Relaxed structures: Hf2NbMo3

In Hf2NbMo3, every Hf atom was replaced by Sc, Ti, Zr or Ta. Each began in the structure of Hf2NbMo3, and the atoms and the lattice relaxed within its symmetry.

Hf2NbMo3 (R-3m), relaxed in LDA (Quantum ESPRESSO):
{"group": "R-3m", "cell": {"a": 5.27, "c": 13.121}, "sites": [["Hf", "6c", 0, 0, 0.3759], ["Mo", "9d", 0, 0.5, 0.5], ["Nb", "3a", 0, 0, 0]]}

Hf2NbMo3 (R-3m), relaxed in mBEEF (VASP):
{"group": "R-3m", "cell": {"a": 5.305, "c": 13.221}, "sites": [["Hf", "6c", 0, 0, 0.3759], ["Mo", "9d", 0, 0.5, 0.5], ["Nb", "3a", 0, 0, 0]]}

Hf2NbMo3 (R-3m), relaxed in r2SCAN+rVV10 (our DFT code):
{"group": "R-3m", "cell": {"a": 5.337, "c": 13.292}, "sites": [["Hf", "6c", 0, 0, 0.3758], ["Mo", "9d", 0, 0.5, 0.5], ["Nb", "3a", 0, 0, 0]]}

Sc2NbMo3 (R-3m), relaxed in PBEsol (our DFT code):
{"group": "R-3m", "cell": {"a": 5.326, "c": 13.309}, "sites": [["Mo", "9d", 0, 0.5, 0.5], ["Nb", "3a", 0, 0, 0], ["Sc", "6c", 0, 0, 0.3763]]}

Sc2NbMo3 (R-3m), relaxed in mBEEF (VASP):
{"group": "R-3m", "cell": {"a": 5.358, "c": 13.34}, "sites": [["Mo", "9d", 0, 0.5, 0.5], ["Nb", "3a", 0, 0, 0], ["Sc", "6c", 0, 0, 0.3761]]}

Sc2NbMo3 (R-3m), relaxed in r2SCAN+rVV10 (our DFT code):
{"group": "R-3m", "cell": {"a": 5.358, "c": 13.399}, "sites": [["Mo", "9d", 0, 0.5, 0.5], ["Nb", "3a", 0, 0, 0], ["Sc", "6c", 0, 0, 0.3763]]}

Sc2NbMo3 (R-3m), relaxed in HSE06 (our DFT code):
{"group": "R-3m", "cell": {"a": 5.358, "c": 13.371}, "sites": [["Mo", "9d", 0, 0.5, 0.5], ["Nb", "3a", 0, 0, 0], ["Sc", "6c", 0, 0, 0.3767]]}

Ti2NbMo3 (R-3m), relaxed in PBEsol (our DFT code):
{"group": "R-3m", "cell": {"a": 5.193, "c": 12.995}, "sites": [["Mo", "9d", 0, 0.5, 0.5], ["Nb", "3a", 0, 0, 0], ["Ti", "6c", 0, 0, 0.3759]]}

Ti2NbMo3 (R-3m), relaxed in mBEEF (VASP):
{"group": "R-3m", "cell": {"a": 5.197, "c": 13.017}, "sites": [["Mo", "9d", 0, 0.5, 0.5], ["Nb", "3a", 0, 0, 0], ["Ti", "6c", 0, 0, 0.3761]]}

Ti2NbMo3 (R-3m), relaxed in r2SCAN+rVV10 (our DFT code):
{"group": "R-3m", "cell": {"a": 5.216, "c": 13.067}, "sites": [["Mo", "9d", 0, 0.5, 0.5], ["Nb", "3a", 0, 0, 0], ["Ti", "6c", 0, 0, 0.3759]]}

Ti2NbMo3 (R-3m), relaxed in HSE06 (our DFT code):
{"group": "R-3m", "cell": {"a": 5.199, "c": 13.045}, "sites": [["Mo", "9d", 0, 0.5, 0.5], ["Nb", "3a", 0, 0, 0], ["Ti", "6c", 0, 0, 0.3759]]}

Zr2NbMo3 (R-3m), relaxed in PBEsol (our DFT code):
{"group": "R-3m", "cell": {"a": 5.332, "c": 13.32}, "sites": [["Mo", "9d", 0, 0.5, 0.5], ["Nb", "3a", 0, 0, 0], ["Zr", "6c", 0, 0, 0.376]]}

Zr2NbMo3 (R-3m), relaxed in mBEEF (VASP):
{"group": "R-3m", "cell": {"a": 5.342, "c": 13.356}, "sites": [["Mo", "9d", 0, 0.5, 0.5], ["Nb", "3a", 0, 0, 0], ["Zr", "6c", 0, 0, 0.376]]}

Zr2NbMo3 (R-3m), relaxed in r2SCAN+rVV10 (our DFT code):
{"group": "R-3m", "cell": {"a": 5.364, "c": 13.411}, "sites": [["Mo", "9d", 0, 0.5, 0.5], ["Nb", "3a", 0, 0, 0], ["Zr", "6c", 0, 0, 0.3759]]}

Zr2NbMo3 (R-3m), relaxed in HSE06 (our DFT code):
{"group": "R-3m", "cell": {"a": 5.353, "c": 13.407}, "sites": [["Mo", "9d", 0, 0.5, 0.5], ["Nb", "3a", 0, 0, 0], ["Zr", "6c", 0, 0, 0.3759]]}

Ta2NbMo3 (R-3m), relaxed in PBEsol (our DFT code):
{"group": "R-3m", "cell": {"a": 5.214, "c": 13.002}, "sites": [["Mo", "9d", 0, 0.5, 0.5], ["Nb", "3a", 0, 0, 0], ["Ta", "6c", 0, 0, 0.3771]]}

Ta2NbMo3 (R-3m), relaxed in LDA (Quantum ESPRESSO):
{"group": "R-3m", "cell": {"a": 5.179, "c": 12.906}, "sites": [["Mo", "9d", 0, 0.5, 0.5], ["Nb", "3a", 0, 0, 0], ["Ta", "6c", 0, 0, 0.377]]}

Ta2NbMo3 (R-3m), relaxed in mBEEF (VASP):
{"group": "R-3m", "cell": {"a": 5.2, "c": 13.023}, "sites": [["Mo", "9d", 0, 0.5, 0.5], ["Nb", "3a", 0, 0, 0], ["Ta", "6c", 0, 0, 0.3774]]}

Ta2NbMo3 (R-3m), relaxed in r2SCAN+rVV10 (our DFT code):
{"group": "R-3m", "cell": {"a": 5.233, "c": 13.066}, "sites": [["Mo", "9d", 0, 0.5, 0.5], ["Nb", "3a", 0, 0, 0], ["Ta", "6c", 0, 0, 0.3769]]}

Ta2NbMo3 (R-3m), relaxed in HSE06 (our DFT code):
{"group": "R-3m", "cell": {"a": 5.227, "c": 13.079}, "sites": [["Mo", "9d", 0, 0.5, 0.5], ["Nb", "3a", 0, 0, 0], ["Ta", "6c", 0, 0, 0.3768]]}

Ta2NbMo3 (R-3m), held on the lattice of Hf2NbMo3, relaxed in r2SCAN (our DFT code):
{"group": "R-3m", "cell": {"a": 5.351, "c": 13.33}, "sites": [["Mo", "9d", 0, 0.5, 0.5], ["Nb", "3a", 0, 0, 0], ["Ta", "6c", 0, 0, 0.3773]]}

Ta2NbMo3 (R-3m), held on the lattice of Hf2NbMo3, relaxed in PBEsol (our DFT code):
{"group": "R-3m", "cell": {"a": 5.312, "c": 13.218}, "sites": [["Mo", "9d", 0, 0.5, 0.5], ["Nb", "3a", 0, 0, 0], ["Ta", "6c", 0, 0, 0.3774]]}

Ta2NbMo3 (R-3m), held on the lattice of Hf2NbMo3, relaxed in mBEEF (VASP):
{"group": "R-3m", "cell": {"a": 5.305, "c": 13.22}, "sites": [["Mo", "9d", 0, 0.5, 0.5], ["Nb", "3a", 0, 0, 0], ["Ta", "6c", 0, 0, 0.3778]]}

Ta2NbMo3 (R-3m), held on the lattice of Hf2NbMo3, relaxed in r2SCAN+rVV10 (our DFT code):
{"group": "R-3m", "cell": {"a": 5.337, "c": 13.292}, "sites": [["Mo", "9d", 0, 0.5, 0.5], ["Nb", "3a", 0, 0, 0], ["Ta", "6c", 0, 0, 0.3772]]}

Ta2NbMo3 (R-3m), held on the lattice of Hf2NbMo3, relaxed in HSE06 (our DFT code):
{"group": "R-3m", "cell": {"a": 5.335, "c": 13.32}, "sites": [["Mo", "9d", 0, 0.5, 0.5], ["Nb", "3a", 0, 0, 0], ["Ta", "6c", 0, 0, 0.377]]}
